Relaxed structures: P42/mnm MgF2(110) on P21 Te2O5(001)

4 cells of MgF2(110) on 3 of Te2O5(001), with [1-11] along [1-10]; the film is strained by −0.4% and −3.5% in the plane and +1.2% along its normal. The learned potential PET-MAD placed the film on the substrate, for up to three pairs of terminations. DFT then relaxed up to 6 Å on each side of the interface, with the rest of the substrate held and the rest of the film rigid, and the same atoms of each slab alone.

The interface (96 F, 48 Mg, 90 O and 36 Te atoms), relaxed in r2SCAN+rVV10:
270
Lattice="4.6808 5.3706 0 -9.3615 5.3706 0 0 0 57.6" pbc="T T F"
O -7.599 6.211 7.149
O -2.918 6.211 7.149
O 1.762 6.211 7.149
Te 0.272 1.297 8.034
Te -4.409 6.667 8.034
Te 0.272 6.667 8.034
O -3.73 2.681 9.262
O 0.951 2.681 9.262
O -3.73 8.052 9.262
O -8.939 5.297 9.416
O -4.258 5.297 9.416
O 0.422 5.297 9.416
O -1.682 1.237 10.233
O -6.363 6.608 10.233
O -1.682 6.608 10.233
O -6.292 3.908 10.27
O -1.611 3.908 10.27
O 3.069 3.908 10.27
Te -2.852 2.623 10.946
Te 1.829 2.623 10.946
Te -2.852 7.994 10.946
Te -5.209 5.284 11.094
Te -0.529 5.284 11.094
Te 4.152 5.284 11.094
O 0.676 1.296 11.79
O -3.947 3.983 11.765
O 0.733 3.983 11.765
O -4.005 6.667 11.79
O 0.676 6.667 11.79
O -3.947 9.354 11.765
O -1.886 2.541 12.606
O -6.567 7.911 12.606
O -1.886 7.911 12.606
O -6.036 5.239 12.787
O -1.356 5.239 12.787
O 3.325 5.239 12.787
Te -7.012 6.62 13.967
Te -2.331 6.62 13.967
Te 2.35 6.62 13.967
O -0.688 1.565 14.803
O -5.369 6.936 14.803
O -0.688 6.936 14.803
O -3.029 2.97 14.9
O 1.652 2.97 14.9
O -3.029 8.341 14.9
Te -4.672 3.286 15.736
Te 0.009 3.286 15.736
Te -4.672 8.656 15.736
O -3.696 4.667 16.916
O 0.985 4.667 16.916
O -3.696 10.037 16.916
O 0.438 2.013 17.099
O -4.242 7.383 17.099
O 0.438 7.383 17.099
O -1.616 3.296 17.9
O -6.311 5.987 17.938
O -1.63 5.987 17.938
O 3.051 5.987 17.938
O -6.297 8.667 17.9
O -1.616 8.667 17.9
Te -7.526 4.66 18.569
Te -2.845 4.66 18.569
Te 1.836 4.66 18.569
Te -0.505 1.944 18.761
Te -5.186 7.314 18.761
Te -0.505 7.314 18.761
O -3.957 3.308 19.43
O 0.724 3.308 19.43
O -8.651 5.987 19.392
O -3.97 5.987 19.392
O 0.71 5.987 19.392
O -3.957 8.679 19.43
O -6.583 4.591 20.231
O -1.902 4.591 20.231
O 2.779 4.591 20.231
O -1.356 1.937 20.414
O -6.036 7.308 20.414
O -1.356 7.308 20.414
Te -2.331 3.318 21.594
Te 2.349 3.318 21.594
Te -2.331 8.689 21.594
O -5.369 3.634 22.43
O -0.688 3.634 22.43
O -5.369 9.004 22.43
O -7.709 5.039 22.527
O -3.029 5.039 22.527
O 1.652 5.039 22.527
Te -4.672 5.354 23.363
Te 0.009 5.354 23.363
Te -4.672 10.725 23.363
O 0.962 1.327 24.59
O -3.691 6.719 24.576
O 0.967 6.723 24.566
O -4.284 4.075 24.741
O 0.422 4.055 24.715
O -4.28 9.384 24.677
O 2.936 5.231 25.525
O -1.595 2.585 25.588
O -6.404 5.266 25.61
O -1.677 5.279 25.563
O -6.291 7.884 25.608
O -1.582 7.969 25.603
Te -2.843 6.689 26.248
Te 1.798 6.671 26.24
Te -7.591 6.645 26.28
Te -5.241 9.287 26.312
Te -5.192 3.982 26.441
Te -0.512 3.97 26.385
O -3.907 2.704 27.038
O 0.737 2.704 27.04
O -8.857 5.356 26.97
O -3.938 8.086 27.013
O -4.014 5.4 27.084
O 0.638 5.368 27.092
O -1.917 1.301 27.896
O -1.914 6.664 27.95
O 3.31 3.891 28.031
O -1.368 3.924 28.083
O -5.943 3.954 28.13
O -6.912 6.465 28.063
Te -7.562 4.896 29.097
Te -2.201 5.242 29.254
Te 2.966 5.362 29.282
O 0 0.615 29.576
O -0.748 5.58 30.299
O -6.729 5.456 30.593
F -1.99 1.302 31.293
F -3.098 4.039 31.333
F -4.131 6.708 31.29
F -5.523 9.411 31.258
Mg -0.286 5.364 32.323
F 1.495 4.532 32.408
F -0.764 3.459 32.473
Mg -7.152 5.404 32.531
F 0.322 7.231 32.464
Mg -4.852 8.034 32.469
F -3.085 8.898 32.499
F 0.41 0.842 32.566
Mg -2.571 2.668 32.56
Mg -3.724 5.371 32.608
Mg 3.319 5.355 32.621
F -6.657 7.3 32.601
Mg 0.964 2.688 32.748
F -5.438 4.488 32.732
F -1.97 6.221 32.714
Mg -1.386 8.05 32.786
F -1.977 1.333 33.906
F -3.108 3.99 33.928
F -4.321 6.742 33.914
F -5.462 9.373 33.891
F -0.183 5.353 34.533
F 0.96 2.688 34.641
F -7.233 5.37 34.575
F -1.38 8.049 34.671
F -0.208 0.512 35.89
Mg -1.964 1.336 35.906
F -3.719 2.15 35.915
F -1.375 3.196 35.912
Mg -6.646 4.037 35.931
Mg -3.135 4.016 35.904
Mg 0.369 4.041 35.912
F -4.887 4.85 35.908
F 2.137 4.842 35.9
F -2.546 5.877 35.901
Mg -7.809 6.698 35.924
Mg -4.299 6.713 35.894
Mg -0.785 6.678 35.906
F -6.061 7.529 35.918
F -3.715 8.577 35.913
Mg -5.47 9.386 35.891
F 0.959 2.677 37.226
F -7.232 5.362 37.226
F -0.211 5.362 37.226
F -1.381 8.047 37.226
F -1.96 1.337 37.894
F -3.13 4.023 37.894
F -4.3 6.708 37.894
F -5.47 9.393 37.894
F 0.376 0.818 39.201
Mg -2.548 2.678 39.201
Mg 0.962 2.679 39.201
F -0.794 3.503 39.201
F -5.473 4.539 39.201
F 1.548 4.539 39.201
Mg -7.229 5.364 39.201
Mg -3.718 5.364 39.201
Mg -0.208 5.364 39.201
Mg 3.303 5.364 39.201
F -1.964 6.188 39.201
F -6.643 7.224 39.201
F 0.378 7.224 39.201
Mg -4.889 8.049 39.201
Mg -1.378 8.049 39.201
F -3.134 8.874 39.201
F -1.966 1.334 40.508
F -3.136 4.019 40.508
F -4.306 6.705 40.508
F -5.477 9.39 40.508
F 0.966 2.68 41.176
F -7.226 5.365 41.176
F -0.204 5.365 41.176
F -1.375 8.051 41.176
F -0.207 0.511 42.483
Mg -1.963 1.336 42.483
F -3.719 2.16 42.483
F -1.377 3.196 42.483
Mg -6.644 4.021 42.483
Mg -3.134 4.021 42.483
Mg 0.377 4.021 42.483
F -4.889 4.846 42.483
F 2.132 4.846 42.483
F -2.548 5.881 42.483
Mg -7.814 6.706 42.483
Mg -4.304 6.707 42.483
Mg -0.793 6.706 42.483
F -6.06 7.531 42.483
F -3.718 8.566 42.483
Mg -5.474 9.392 42.483
F 0.959 2.677 43.79
F -7.232 5.362 43.79
F -0.211 5.362 43.79
F -1.381 8.047 43.79
F -1.96 1.337 44.458
F -3.13 4.023 44.458
F -4.3 6.708 44.458
F -5.47 9.393 44.458
Mg -2.548 2.678 45.73
Mg -3.718 5.364 45.73
Mg 3.303 5.364 45.73
Mg -4.889 8.049 45.73
F 0.373 0.813 45.782
Mg 0.961 2.678 45.821
F -0.797 3.498 45.782
F -5.47 4.543 45.776
F 1.551 4.543 45.776
Mg -7.23 5.363 45.821
Mg -0.209 5.363 45.821
F -1.968 6.183 45.782
F -6.64 7.228 45.776
F 0.381 7.228 45.776
Mg -1.379 8.049 45.821
F -3.138 8.868 45.782
F -1.963 1.335 47.048
F -3.134 4.02 47.048
F -4.304 6.705 47.048
F -5.474 9.391 47.048
F 0.966 2.681 47.806
F -7.226 5.366 47.806
F -0.205 5.366 47.806
F -1.375 8.052 47.806
Mg -1.962 1.336 48.953
Mg -3.133 4.021 48.953
Mg -4.303 6.707 48.953
Mg -5.473 9.392 48.953
F -0.253 0.493 49.183
F -3.669 2.179 49.182
F -1.423 3.179 49.183
Mg -6.643 4.024 49.231
Mg 0.378 4.024 49.231
F -4.839 4.865 49.182
F 2.182 4.865 49.182
F -2.594 5.864 49.183
Mg -7.814 6.709 49.231
Mg -0.792 6.709 49.231
F -6.01 7.55 49.182
F -3.764 8.549 49.183
F 0.96 2.679 50.415
F -7.232 5.365 50.415
F -0.211 5.365 50.415
F -1.381 8.05 50.415

The strained slab of P42/mnm MgF2(110) alone (96 F and 48 Mg atoms), relaxed in r2SCAN+rVV10:
144
Lattice="4.6808 5.3706 0 -9.3615 5.3706 0 0 0 33.6" pbc="T T F"
F -1.968 1.335 7.227
F -3.138 4.021 7.227
F -4.308 6.706 7.227
F -5.479 9.391 7.227
Mg -2.56 2.675 8.395
Mg -3.73 5.36 8.396
Mg 3.291 5.36 8.395
Mg -4.9 8.045 8.396
F 0.412 0.832 8.474
F -0.758 3.518 8.475
F -5.533 4.516 8.457
F 1.488 4.516 8.458
F -1.928 6.203 8.475
F -6.703 7.202 8.458
F 0.318 7.202 8.457
F -3.098 8.888 8.475
Mg 0.951 2.675 8.675
Mg -7.24 5.36 8.675
Mg -0.219 5.36 8.675
Mg -1.389 8.045 8.675
F -1.979 1.33 9.834
F -3.15 4.015 9.834
F -4.32 6.7 9.835
F -5.489 9.386 9.834
F 0.958 2.678 10.589
F -7.233 5.363 10.589
F -0.212 5.363 10.589
F -1.382 8.048 10.589
Mg -1.971 1.333 11.816
Mg -3.142 4.019 11.816
Mg -4.312 6.704 11.816
Mg -5.482 9.389 11.816
F -0.212 0.513 11.856
F -3.73 2.154 11.867
F -1.382 3.198 11.856
Mg -6.652 4.019 11.906
Mg 0.37 4.019 11.906
F -4.9 4.839 11.867
F 2.121 4.839 11.867
F -2.552 5.884 11.856
Mg -7.822 6.704 11.906
Mg -0.801 6.704 11.906
F -6.071 7.525 11.867
F -3.722 8.569 11.856
F 0.952 2.675 13.183
F -7.239 5.36 13.183
F -0.218 5.36 13.183
F -1.388 8.046 13.183
F -1.967 1.336 13.852
F -3.137 4.021 13.852
F -4.307 6.706 13.852
F -5.478 9.392 13.852
F 0.369 0.816 15.159
Mg -2.555 2.677 15.158
Mg 0.955 2.677 15.158
F -0.801 3.501 15.159
F -5.48 4.537 15.158
F 1.541 4.537 15.158
Mg -7.237 5.362 15.158
Mg -3.726 5.362 15.158
Mg -0.216 5.362 15.158
Mg 3.295 5.362 15.158
F -1.971 6.187 15.159
F -6.651 7.222 15.158
F 0.37 7.222 15.158
Mg -4.896 8.047 15.158
Mg -1.386 8.048 15.158
F -3.141 8.872 15.159
F -1.973 1.332 16.465
F -3.144 4.018 16.465
F -4.314 6.703 16.465
F -5.484 9.388 16.465
F 0.959 2.678 17.133
F -7.233 5.364 17.133
F -0.212 5.364 17.133
F -1.382 8.049 17.133
F -0.215 0.509 18.44
Mg -1.971 1.334 18.44
F -3.726 2.159 18.44
F -1.385 3.194 18.44
Mg -6.651 4.019 18.44
Mg -3.141 4.02 18.44
Mg 0.37 4.019 18.44
F -4.897 4.844 18.44
F 2.124 4.844 18.44
F -2.555 5.88 18.44
Mg -7.821 6.705 18.44
Mg -4.311 6.705 18.44
Mg -0.8 6.705 18.44
F -6.067 7.529 18.44
F -3.725 8.565 18.44
Mg -5.481 9.39 18.44
F 0.952 2.675 19.747
F -7.239 5.36 19.747
F -0.218 5.36 19.747
F -1.388 8.046 19.747
F -1.967 1.336 20.415
F -3.137 4.021 20.415
F -4.307 6.706 20.415
F -5.478 9.392 20.415
F 0.365 0.811 21.739
Mg -2.556 2.677 21.688
F -0.805 3.496 21.739
F -5.477 4.541 21.733
F 1.544 4.541 21.733
Mg -3.726 5.362 21.688
Mg 3.295 5.362 21.688
F -1.975 6.182 21.739
F -6.648 7.226 21.733
F 0.374 7.226 21.733
Mg -4.896 8.047 21.688
F -3.145 8.867 21.739
Mg 0.954 2.676 21.778
Mg -7.237 5.362 21.778
Mg -0.216 5.362 21.778
Mg -1.386 8.047 21.778
F -1.971 1.333 23.006
F -3.141 4.019 23.006
F -4.311 6.704 23.006
F -5.481 9.389 23.006
F 0.958 2.679 23.764
F -7.233 5.365 23.764
F -0.212 5.365 23.764
F -1.382 8.05 23.764
Mg -1.97 1.334 24.91
Mg -3.14 4.02 24.91
Mg -4.31 6.705 24.91
Mg -5.48 9.39 24.91
F -0.26 0.492 25.14
F -3.677 2.178 25.14
F -1.431 3.177 25.14
F -4.847 4.863 25.14
F 2.174 4.863 25.14
F -2.601 5.862 25.14
F -6.017 7.548 25.14
F -3.771 8.548 25.14
Mg -6.651 4.022 25.189
Mg 0.371 4.022 25.189
Mg -7.821 6.708 25.189
Mg -0.8 6.708 25.189
F 0.952 2.678 26.372
F -7.239 5.363 26.372
F -0.218 5.363 26.372
F -1.388 8.048 26.372
